Relaxed crystal structures

Na4CoO4 (Cmcm), relaxed in r2SCAN+U:
{"group": "Cmcm", "cell": {"a": 8.618, "b": 8.604, "c": 6.632}, "sites": [["Co", "4c", 0, 0.3274, 0.25], ["Na", "8e", 0.1637, 0, 0], ["Na", "8g", 0.3443, 0.2092, 0.25], ["O", "8f", 0, 0.2063, 0.0243], ["O", "8g", 0.177, 0.4374, 0.25]]}

Ba2PbCoO6 (Fm-3m), relaxed in r2SCAN+U:
{"group": "Fm-3m", "cell": {"a": 8.189}, "sites": [["Co", "4a", 0, 0, 0], ["Pb", "4b", 0.5, 0.5, 0.5], ["Ba", "8c", 0.25, 0.25, 0.25], ["O", "24e", 0.2367, 0, 0]]}

Ba2BiCoO6 (P42/mnm), relaxed in r2SCAN+U:
{"group": "P4_2/mnm", "cell": {"a": 5.809, "c": 8.334}, "sites": [["Co", "2a", 0, 0, 0], ["Bi", "2b", 0, 0, 0.5], ["Ba", "4d", 0, 0.5, 0.25], ["O", "4e", 0, 0, 0.2497], ["O", "4f", 0.2339, 0.2339, 0], ["O", "4g", 0.248, 0.752, 0]]}

Ba2BiCoO6 (I4/mmm), relaxed in PBE+U:
{"group": "I4/mmm", "cell": {"a": 6.002, "c": 8.137}, "sites": [["Co", "2a", 0, 0, 0], ["Bi", "2b", 0, 0, 0.5], ["Ba", "4d", 0, 0.5, 0.25], ["O", "4e", 0, 0, 0.2286], ["O", "8h", 0.2512, 0.2512, 0]]}
